Relaxed structures from a DFT study of Ir on W's site at the top of the slip by 1/2[1-11] on (110) in W (Im-3m)

They can include metastable forms and reference structures, such as a clean host or a free molecule. Learned potentials proposed many of the starting structures, and made any amorphous part.

A guest at one site (IrW119), relaxed in r2SCAN with the slip held:
120
Lattice="7.3183 -5.1748 0 1.8296 10.3497 0 0.4574 -1.2937 22.5901" pbc="T T T"
W 5.489 -3.882 1.031
W 1.83 -1.294 1.031
W 4.575 -1.293 1.029
W 7.318 -1.294 1.031
W 0.915 1.294 1.03
W 3.658 1.293 1.031
W 6.403 1.294 1.03
W 2.745 3.882 1.029
W 5.488 3.881 1.033
W 8.233 3.881 1.029
W 1.829 6.468 1.034
W 4.575 6.469 1.03
W 7.319 -5.174 3.274
W 3.66 -2.589 3.276
W 6.401 -2.586 3.276
W 2.747 -0.001 3.276
W 5.488 0 3.276
W 8.231 0.001 3.271
W 1.83 2.587 3.274
W 4.575 2.587 3.272
W 7.318 2.587 3.276
W 3.659 5.174 3.276
W 6.403 5.176 3.271
W 2.746 7.762 3.272
W 5.488 -3.879 5.52
W 1.829 -1.296 5.517
W 4.574 -1.294 5.529
W 7.319 -1.292 5.517
W 0.915 1.294 5.516
W 3.66 1.291 5.52
W 6.402 1.293 5.515
W 2.746 3.887 5.503
W 5.489 3.881 5.517
W 8.231 3.876 5.503
W 1.83 6.469 5.518
W 4.576 6.47 5.515
W 7.303 -5.188 7.734
W 1.845 2.601 7.735
W 4.571 2.586 7.75
W 6.405 5.176 7.749
W 3.655 -2.587 7.759
W 6.42 -2.597 7.761
W 2.728 0.009 7.762
W 5.494 0 7.759
W 8.234 -0.006 7.754
W 7.321 2.59 7.753
W 3.657 5.172 7.753
W 2.743 7.768 7.753
Ir 0.912 1.295 9.858
W 5.463 -3.873 9.995
W 1.832 -1.306 10.016
W 4.575 -1.292 9.976
W 7.316 -1.284 10.016
W 3.682 1.283 10
W 6.427 1.307 9.99
W 2.713 3.829 9.993
W 5.489 3.879 9.984
W 8.266 3.935 9.992
W 1.831 6.47 9.992
W 4.552 6.456 9.991
W 6.871 -3.865 12.348
W 3.194 -1.282 12.419
W 5.956 -1.305 12.423
W 2.275 1.277 12.352
W 5.024 1.301 12.424
W 7.766 1.287 12.428
W 4.116 3.887 12.418
W 6.862 3.876 12.419
W 3.212 6.475 12.428
W 5.953 6.462 12.425
W 1.387 3.911 12.454
W 2.271 9.024 12.452
W 7.778 -2.597 14.639
W 1.37 0.009 14.638
W 5.037 -2.593 14.651
W 4.111 0.005 14.652
W 6.856 0.001 14.671
W 3.201 2.587 14.656
W 5.943 2.588 14.662
W 8.69 2.586 14.669
W 2.288 5.175 14.67
W 5.034 5.175 14.661
W 7.777 5.176 14.656
W 4.121 7.762 14.671
W 6.863 -3.88 16.888
W 3.202 -1.291 16.89
W 5.946 -1.295 16.891
W 2.285 1.292 16.888
W 5.029 1.295 16.897
W 7.774 1.293 16.898
W 1.371 3.88 16.896
W 4.116 3.88 16.895
W 6.861 3.883 16.895
W 3.204 6.469 16.898
W 5.948 6.468 16.897
W 2.288 9.057 16.897
W 5.032 -2.587 19.135
W 7.774 -2.59 19.135
W 1.374 0.002 19.133
W 4.116 0 19.135
W 6.86 0 19.135
W 3.201 2.588 19.134
W 5.946 2.587 19.136
W 8.691 2.589 19.135
W 2.286 5.173 19.136
W 5.032 5.176 19.135
W 7.776 5.174 19.136
W 4.117 7.762 19.136
W 6.862 -3.881 21.379
W 3.202 -1.293 21.379
W 5.945 -1.295 21.38
W 2.286 1.294 21.38
W 5.031 1.294 21.378
W 7.776 1.292 21.381
W 1.372 3.882 21.379
W 4.116 3.881 21.38
W 6.861 3.882 21.38
W 3.202 6.469 21.378
W 5.947 6.468 21.379
W 2.288 9.056 21.38

A guest at one site (IrW119), relaxed in r2SCAN with the slip held:
120
Lattice="7.3183 -5.1748 0 1.8296 10.3497 0 0.4574 -1.2937 22.5901" pbc="T T T"
W 5.488 -3.88 1.034
W 1.83 -1.295 1.033
W 4.574 -1.293 1.031
W 7.317 -1.293 1.029
W 0.913 1.293 1.03
W 3.659 1.293 1.029
W 6.404 1.294 1.031
W 2.744 3.88 1.031
W 5.489 3.882 1.029
W 8.234 3.882 1.03
W 1.831 6.468 1.029
W 4.574 6.468 1.031
W 7.318 -5.175 3.278
W 3.659 -2.587 3.29
W 6.402 -2.586 3.273
W 2.746 -0.001 3.273
W 5.488 0 3.273
W 8.233 0 3.273
W 1.83 2.588 3.265
W 4.574 2.588 3.274
W 7.318 2.587 3.266
W 3.66 5.175 3.273
W 6.403 5.177 3.273
W 2.747 7.761 3.273
W 5.508 -3.896 5.537
W 1.81 -1.279 5.537
W 4.573 -1.293 5.515
W 7.316 -1.296 5.512
W 0.922 1.305 5.495
W 3.655 1.292 5.513
W 6.405 1.296 5.511
W 2.743 3.879 5.511
W 5.492 3.882 5.514
W 8.227 3.87 5.495
W 1.831 6.471 5.511
W 4.574 6.468 5.515
W 3.659 -2.588 7.739
W 6.394 -2.564 7.746
W 5.503 0.012 7.744
W 8.233 0 7.743
W 1.805 2.558 7.741
W 4.574 2.588 7.744
W 7.342 2.617 7.742
W 3.644 5.162 7.743
W 2.754 7.739 7.744
Ir 7.319 -5.174 7.766
W 2.766 0 7.754
W 6.382 5.174 7.754
W 5.509 -3.901 9.94
W 1.81 -1.273 9.942
W 4.56 -1.297 9.992
W 7.32 -1.288 9.989
W 0.922 1.343 10.014
W 3.657 1.288 9.983
W 6.399 1.297 9.982
W 8.225 3.832 10.014
W 2.75 3.878 9.982
W 5.49 3.885 9.982
W 1.828 6.465 9.986
W 4.588 6.47 9.991
W 6.865 -3.873 12.399
W 3.197 -1.303 12.403
W 5.947 -1.284 12.426
W 2.291 1.289 12.436
W 5.026 1.294 12.421
W 7.777 1.297 12.416
W 1.372 3.876 12.417
W 4.122 3.881 12.423
W 6.857 3.884 12.435
W 3.2 6.459 12.425
W 5.951 6.477 12.4
W 2.283 9.051 12.399
W 5.032 -2.588 14.657
W 7.775 -2.587 14.663
W 1.373 -0.001 14.657
W 4.117 -0.002 14.664
W 6.861 0 14.661
W 3.202 2.588 14.664
W 5.947 2.586 14.664
W 8.691 2.588 14.663
W 2.287 5.176 14.661
W 5.031 5.176 14.665
W 7.775 5.176 14.657
W 4.116 7.762 14.656
W 6.861 -3.881 16.895
W 3.201 -1.294 16.894
W 5.946 -1.294 16.897
W 2.286 1.293 16.896
W 5.031 1.294 16.896
W 7.777 1.294 16.896
W 1.371 3.881 16.896
W 4.117 3.881 16.897
W 6.862 3.882 16.897
W 3.202 6.469 16.898
W 5.947 6.469 16.893
W 2.287 9.056 16.894
W 5.03 -2.587 19.136
W 7.775 -2.588 19.136
W 1.372 -0.001 19.136
W 4.116 0 19.136
W 6.861 0 19.137
W 3.201 2.587 19.136
W 5.946 2.587 19.137
W 8.691 2.588 19.137
W 2.288 5.175 19.136
W 5.032 5.175 19.137
W 7.776 5.175 19.135
W 4.117 7.762 19.135
W 6.861 -3.881 21.381
W 3.202 -1.293 21.381
W 5.945 -1.294 21.38
W 2.287 1.295 21.38
W 5.032 1.294 21.382
W 7.776 1.293 21.38
W 1.372 3.881 21.382
W 4.117 3.881 21.381
W 6.862 3.881 21.381
W 3.202 6.469 21.381
W 5.946 6.468 21.38
W 2.287 9.056 21.38

A guest at one site (IrW119), relaxed in r2SCAN with the slip held:
120
Lattice="7.3183 -5.1748 0 1.8296 10.3497 0 0.4574 -1.2937 22.5901" pbc="T T T"
W 5.489 -3.881 1.031
W 1.83 -1.294 1.03
W 4.574 -1.293 1.048
W 7.318 -1.294 1.03
W 0.915 1.294 1.034
W 3.659 1.292 1.031
W 6.402 1.293 1.03
W 2.746 3.883 1.024
W 5.488 3.881 1.032
W 8.232 3.88 1.024
W 1.829 6.468 1.031
W 4.575 6.47 1.03
W 7.31 -5.19 3.253
W 3.659 -2.586 3.273
W 6.424 -2.602 3.295
W 2.724 0.015 3.296
W 5.489 -0.001 3.273
W 8.232 -0.003 3.272
W 1.837 2.6 3.252
W 4.572 2.586 3.272
W 7.319 2.588 3.272
W 3.658 5.174 3.272
W 6.406 5.177 3.272
W 2.746 7.766 3.272
W 5.464 -3.881 5.512
W 1.838 -1.318 5.51
W 4.574 -1.294 5.509
W 7.31 -1.27 5.511
Ir 0.916 1.294 5.52
W 3.683 1.294 5.513
W 6.415 1.31 5.509
W 2.724 3.853 5.508
W 5.489 3.881 5.511
W 8.253 3.91 5.508
W 1.829 6.468 5.511
W 4.563 6.453 5.51
W 3.663 -2.589 7.744
W 6.425 -2.602 7.715
W 2.723 0.015 7.715
W 5.485 0.001 7.744
W 8.235 -0.004 7.742
W 4.571 2.587 7.74
W 7.32 2.59 7.744
W 3.658 5.172 7.745
W 6.407 5.176 7.741
W 2.742 7.767 7.742
W 7.316 -5.189 7.769
W 1.832 2.602 7.769
W 5.494 -3.885 9.984
W 1.838 -1.298 9.985
W 4.574 -1.293 9.957
W 7.309 -1.288 9.986
W 0.915 1.293 9.974
W 3.654 1.298 9.984
W 6.401 1.293 9.983
W 2.75 3.881 9.999
W 5.488 3.881 9.983
W 8.227 3.88 9.998
W 1.831 6.468 9.98
W 4.576 6.471 9.983
W 6.859 -3.88 12.414
W 3.204 -1.292 12.413
W 5.946 -1.296 12.414
W 2.288 1.293 12.416
W 5.033 1.293 12.418
W 7.777 1.293 12.417
W 1.37 3.877 12.429
W 4.115 3.885 12.423
W 6.863 3.878 12.422
W 3.201 6.471 12.418
W 5.944 6.469 12.419
W 2.289 9.059 12.429
W 5.031 -2.588 14.661
W 7.774 -2.589 14.662
W 1.374 0.001 14.66
W 4.117 0 14.661
W 6.86 0.001 14.663
W 3.202 2.586 14.663
W 5.946 2.587 14.662
W 8.691 2.588 14.663
W 2.287 5.175 14.663
W 5.031 5.175 14.662
W 7.775 5.176 14.664
W 4.118 7.762 14.664
W 6.861 -3.882 16.896
W 3.202 -1.293 16.896
W 5.946 -1.294 16.897
W 2.287 1.293 16.897
W 5.031 1.293 16.898
W 7.776 1.294 16.898
W 1.371 3.881 16.897
W 4.116 3.881 16.897
W 6.86 3.881 16.897
W 3.203 6.468 16.897
W 5.947 6.469 16.898
W 2.287 9.056 16.898
W 5.031 -2.587 19.136
W 7.776 -2.588 19.139
W 1.373 0 19.137
W 4.116 0 19.138
W 6.86 0 19.138
W 3.202 2.588 19.136
W 5.946 2.587 19.139
W 8.691 2.587 19.136
W 2.287 5.175 19.139
W 5.032 5.175 19.138
W 7.776 5.175 19.138
W 4.116 7.762 19.139
W 6.859 -3.88 21.384
W 3.204 -1.296 21.384
W 5.946 -1.294 21.382
W 2.286 1.292 21.381
W 5.031 1.294 21.38
W 7.776 1.294 21.382
W 1.371 3.881 21.38
W 4.117 3.881 21.382
W 6.861 3.882 21.379
W 3.203 6.469 21.379
W 5.946 6.468 21.383
W 2.287 9.057 21.381

A guest at one site (IrW119), relaxed in r2SCAN with the slip held:
120
Lattice="7.3183 -5.1748 0 1.8296 10.3497 0 0.4574 -1.2937 22.5901" pbc="T T T"
W 4.574 -1.294 1.03
W 7.317 -1.297 1.032
W 0.924 1.306 1.01
W 3.656 1.292 1.031
W 6.404 1.295 1.029
W 2.744 3.88 1.03
W 5.492 3.883 1.031
W 8.225 3.869 1.01
W 1.83 6.472 1.031
W 4.574 6.469 1.03
W 5.509 -3.896 1.056
W 1.809 -1.279 1.056
Ir 7.319 -5.175 3.27
W 3.659 -2.587 3.27
W 6.395 -2.564 3.271
W 2.772 -0.001 3.272
W 5.5 0.018 3.27
W 8.233 0 3.271
W 1.808 2.555 3.271
W 4.574 2.588 3.271
W 7.339 2.619 3.271
W 3.647 5.157 3.27
W 6.376 5.176 3.271
W 2.753 7.739 3.271
W 5.509 -3.896 5.482
W 1.81 -1.279 5.483
W 4.574 -1.294 5.508
W 7.318 -1.297 5.508
W 0.921 1.307 5.532
W 3.657 1.292 5.508
W 6.405 1.295 5.509
W 2.743 3.88 5.51
W 5.491 3.883 5.508
W 8.226 3.869 5.532
W 1.83 6.472 5.508
W 4.574 6.469 5.508
W 7.318 -5.175 7.738
W 3.659 -2.588 7.721
W 6.4 -2.587 7.743
W 2.745 -0.001 7.742
W 5.488 -0.002 7.74
W 8.233 0 7.742
W 1.833 2.588 7.749
W 4.574 2.587 7.741
W 7.314 2.587 7.75
W 3.66 5.177 7.741
W 6.403 5.176 7.742
W 2.748 7.762 7.743
W 5.488 -3.88 9.979
W 1.831 -1.296 9.978
W 4.572 -1.293 9.983
W 7.319 -1.296 9.987
W 0.912 1.291 9.983
W 3.661 1.288 9.987
W 6.405 1.295 9.98
W 2.742 3.88 9.981
W 5.487 3.887 9.987
W 8.236 3.883 9.984
W 1.829 6.471 9.988
W 4.575 6.468 9.984
W 6.861 -3.879 12.42
W 3.202 -1.291 12.42
W 5.944 -1.295 12.42
W 2.285 1.295 12.422
W 5.03 1.295 12.419
W 7.776 1.289 12.419
W 1.373 3.883 12.419
W 4.118 3.879 12.419
W 6.861 3.88 12.423
W 3.204 6.471 12.423
W 5.946 6.466 12.419
W 2.288 9.055 12.418
W 5.031 -2.588 14.664
W 7.774 -2.587 14.663
W 1.372 0.001 14.663
W 4.116 0 14.663
W 6.861 0 14.664
W 3.201 2.588 14.664
W 5.947 2.587 14.663
W 8.691 2.587 14.664
W 2.288 5.175 14.662
W 5.032 5.175 14.664
W 7.776 5.174 14.661
W 4.117 7.763 14.662
W 6.861 -3.881 16.9
W 3.201 -1.293 16.899
W 5.945 -1.294 16.899
W 2.287 1.295 16.897
W 5.031 1.294 16.9
W 7.776 1.292 16.897
W 1.372 3.882 16.901
W 4.118 3.881 16.898
W 6.861 3.881 16.899
W 3.202 6.469 16.9
W 5.946 6.468 16.898
W 2.287 9.056 16.898
W 5.032 -2.587 19.14
W 7.774 -2.587 19.137
W 1.372 -0.001 19.138
W 4.117 -0.001 19.137
W 6.861 0.001 19.14
W 3.201 2.587 19.14
W 5.946 2.588 19.136
W 8.691 2.589 19.138
W 2.288 5.175 19.137
W 5.031 5.175 19.14
W 7.774 5.176 19.142
W 4.118 7.761 19.141
W 6.86 -3.882 21.382
W 3.202 -1.295 21.383
W 5.945 -1.295 21.382
W 2.288 1.295 21.374
W 5.031 1.294 21.384
W 7.775 1.292 21.374
W 1.372 3.881 21.383
W 4.118 3.882 21.382
W 6.861 3.882 21.383
W 3.203 6.469 21.382
W 5.946 6.468 21.4
W 2.287 9.056 21.386

A guest at one site (IrW119), relaxed in r2SCAN with the slip held:
120
Lattice="7.3183 -5.1748 0 1.8296 10.3497 0 0.4574 -1.2937 22.5901" pbc="T T T"
W 5.461 -3.879 1.029
W 1.838 -1.318 1.029
W 4.574 -1.294 1.028
W 7.31 -1.271 1.028
Ir 0.916 1.293 1.028
W 3.686 1.293 1.03
W 6.416 1.311 1.028
W 2.722 3.849 1.028
W 5.489 3.881 1.028
W 8.255 3.914 1.028
W 1.829 6.468 1.029
W 4.562 6.451 1.029
W 6.424 -2.602 3.244
W 2.724 0.014 3.245
W 7.309 -5.188 3.291
W 3.659 -2.587 3.269
W 5.489 -0.001 3.27
W 8.233 -0.003 3.269
W 1.837 2.601 3.291
W 4.572 2.586 3.269
W 7.319 2.589 3.27
W 3.659 5.173 3.27
W 6.406 5.177 3.268
W 2.745 7.766 3.269
W 5.488 -3.88 5.508
W 1.831 -1.294 5.508
W 4.574 -1.294 5.491
W 7.317 -1.294 5.508
W 0.915 1.294 5.505
W 3.66 1.292 5.507
W 6.402 1.292 5.507
W 2.746 3.882 5.516
W 5.489 3.881 5.507
W 8.231 3.88 5.515
W 1.83 6.468 5.507
W 4.576 6.47 5.507
W 7.319 -5.174 7.742
W 3.659 -2.587 7.742
W 6.402 -2.586 7.739
W 2.746 -0.002 7.738
W 5.489 0 7.742
W 8.232 -0.001 7.744
W 1.829 2.586 7.742
W 4.574 2.586 7.744
W 7.32 2.588 7.741
W 3.659 5.175 7.741
W 6.403 5.176 7.744
W 2.745 7.763 7.743
W 5.489 -3.88 9.984
W 1.83 -1.293 9.984
W 4.574 -1.293 9.986
W 7.318 -1.296 9.984
W 0.915 1.294 9.985
W 3.659 1.293 9.983
W 6.403 1.292 9.985
W 2.746 3.881 9.987
W 5.489 3.881 9.982
W 8.233 3.882 9.987
W 1.829 6.468 9.981
W 4.573 6.472 9.985
W 6.861 -3.882 12.422
W 3.202 -1.294 12.42
W 5.946 -1.293 12.423
W 2.286 1.294 12.422
W 5.031 1.294 12.421
W 7.775 1.295 12.421
W 1.371 3.882 12.421
W 4.117 3.882 12.422
W 6.86 3.881 12.42
W 3.203 6.467 12.42
W 5.948 6.468 12.423
W 2.287 9.055 12.422
W 5.031 -2.587 14.664
W 7.776 -2.588 14.666
W 1.373 0 14.664
W 4.116 0 14.666
W 6.86 0 14.664
W 3.202 2.588 14.663
W 5.946 2.587 14.666
W 8.691 2.587 14.663
W 2.287 5.175 14.666
W 5.032 5.175 14.665
W 7.776 5.175 14.666
W 4.117 7.762 14.665
W 6.859 -3.88 16.902
W 3.203 -1.295 16.903
W 5.946 -1.294 16.9
W 2.287 1.293 16.9
W 5.031 1.293 16.898
W 7.776 1.294 16.9
W 1.371 3.881 16.898
W 4.117 3.881 16.901
W 6.861 3.882 16.898
W 3.203 6.468 16.898
W 5.946 6.469 16.901
W 2.287 9.057 16.899
W 7.775 -2.587 19.139
W 1.372 0 19.142
W 4.117 -0.001 19.139
W 6.86 -0.001 19.139
W 3.203 2.589 19.132
W 5.946 2.587 19.141
W 8.69 2.586 19.132
W 2.287 5.175 19.14
W 5.032 5.176 19.139
W 7.775 5.175 19.139
W 4.118 7.762 19.138
W 5.031 -2.587 19.157
W 6.882 -3.897 21.407
W 3.18 -1.278 21.407
W 5.946 -1.295 21.381
W 2.296 1.307 21.359
W 5.029 1.292 21.382
W 7.776 1.295 21.381
W 1.371 3.878 21.382
W 4.116 3.88 21.381
W 6.863 3.883 21.382
W 3.202 6.472 21.382
W 5.947 6.469 21.381
W 2.278 9.042 21.36
